Relaxed surfaces of Si4O7Te (P-62c)

Miller indices refer to the conventional cell with roughly a = 14.2 Å, c = 8.4 Å. A slab's termination, or an adsorbate's site, needn't be the most stable one. Unless it was free, the lattice is the bulk crystal's, which may come from another functional.

A (11-21) slab (84 O, 48 Si and 12 Te atoms), relaxed in r2SCAN with the first 63 atoms held:
144
Lattice="16.5032 0 0 -1.8836 16.3954 0 0 0 27.2757" pbc="T T F"
Si -0.686 15.579 11.345
O 11.944 1.455 11.464
O 6.247 2.251 11.463
Si 7.853 2.27 11.556
O -0.503 7.97 11.638
Si 2.933 11.985 11.668
Si 4.768 2.782 11.837
O 1.873 6.854 11.909
O 14.499 1.623 12.015
Si 16.105 1.712 12.046
Te 13.609 10.378 12.016
Te 8.757 14.704 12.016
O 0.188 0.211 12.07
Si 6.465 15.647 12.134
O 8.383 0.867 12.158
O 1.62 12.693 12.289
Si 12.121 4.897 12.369
O 8.336 3.464 12.525
Si 2.778 5.681 12.55
O 0.307 14.98 12.461
Si 13.02 1.925 12.59
O 12.833 3.515 12.81
O 10.562 4.867 12.78
Si 15.365 8.835 12.846
O 3.63 11.049 12.78
O 1.846 4.413 12.922
O 12.867 6.122 13.105
Si 0.985 13.78 13.302
O 0.084 2.519 13.355
O 4.582 2.795 13.442
O 5.769 15.095 13.482
Si 9.427 4.035 13.565
Te 6.634 7.44 13.597
O 0.082 9.617 13.586
O 3.416 6.246 13.935
O 14.687 7.845 13.928
Si 1.175 3.477 14.055
O 3.646 8.844 14.173
O 2.205 14.413 14.173
O 10.098 2.79 14.347
Si 3.482 10.442 14.266
Si 13.694 6.662 14.378
Si 4.342 7.435 14.547
O 8.719 5.023 14.619
O 3.964 0.574 14.725
Te 12.763 0.69 14.726
Te -0.772 12.759 14.726
Si 3.869 2.18 14.756
O 2.311 2.591 14.779
Si 0.426 10.589 14.844
O 2.027 10.808 14.868
O 14.548 5.438 14.999
Si 5.605 14.981 15.079
O 0.467 4.395 15.171
O 4.613 11.057 15.234
Si 7.449 5.789 15.259
Si 2.549 15.535 15.3
O 12.685 7.248 15.49
O 5.753 13.429 15.49
O 4.15 15.531 15.52
Si 11.029 2.258 15.556
O 6.297 4.719 15.631
O 6.736 15.862 15.814
Si 14.219 16.166 7.277
Si 10.843 4.346 7.507
O 12.423 15.917 7.542
O 1.555 10.441 7.957
Te 2.696 2.303 8.077
O 14.677 14.733 8.13
O 11.952 5.358 8.23
O -0.153 3.798 8.617
O 16.071 0.973 8.652
O 10.552 3.245 8.697
Te 12.715 8.427 8.669
Si 9.437 2.014 8.896
Si 11.935 15.412 8.93
O 14.396 9.448 8.951
Si 0.411 2.256 9.111
O 14.359 12.206 9.241
Si -0.575 5.147 9.297
O 14.4 5.437 9.324
Si 12.827 5.97 9.442
Si 14.264 13.813 9.377
Si 1.399 10.276 9.473
O 10.257 0.741 9.571
O 12.638 14.189 9.645
O 10.741 16.048 9.699
Si 3.457 0.742 9.935
O 0.399 6.215 9.871
Si 14.841 10.749 9.856
O 1.501 8.675 10.019
O 8.436 2.545 10.08
O -0.092 10.739 10.108
O 0.201 16.313 10.216
O 2.483 11.084 10.435
Si 11.359 0.211 10.604
Si 3.953 14.702 10.6
O 0.185 2.478 10.724
O -1.489 14.333 10.711
Te 4.434 5.016 10.824
O 12.294 5.267 10.798
Si 0.85 7.528 10.866
O 5.46 15.247 10.896
O 3.941 13.194 11.202
O 3.752 1.626 11.274
Si 15.866 5.208 16.001
O 4.514 2.883 16.065
O 4.317 7.223 16.104
O -0.285 9.926 16.093
O 11.697 3.609 16.277
Si 4.974 12.219 16.31
O 10.188 1.476 16.632
O 8.063 6.547 16.581
O 0.127 6.452 16.678
Si 5.448 3.992 16.826
O 10.451 7.621 16.917
O 3.593 12.85 16.941
Si 12.07 7.382 16.988
Si 12.771 4.407 17.108
Si 9.154 0.255 17.169
Si 8.851 7.817 17.238
Te 1.82 13.544 17.225
O 5.781 11.418 17.473
O 7.847 1.17 17.606
O 4.666 5.162 17.637
O 12.258 5.822 17.559
Si 4.14 6.708 17.616
Te 14.927 3.544 17.724
Si 0.074 10.033 17.708
O 1.066 8.708 17.84
O 6.373 3.207 17.865
Si 1.024 7.115 17.944
O 12.843 8.45 17.851
Te 6.207 9.403 17.886
O 2.548 6.574 17.95
O 0.814 11.406 17.998
O 7.938 15.757 18.24
O 15.175 9.672 18.431
O 4.957 7.807 18.49
Si 6.843 1.831 18.685
O 14.717 7.061 18.819
Si 14.067 8.605 19.015
Te -0.285 6.54 19.993
O 13.544 8.896 20.446
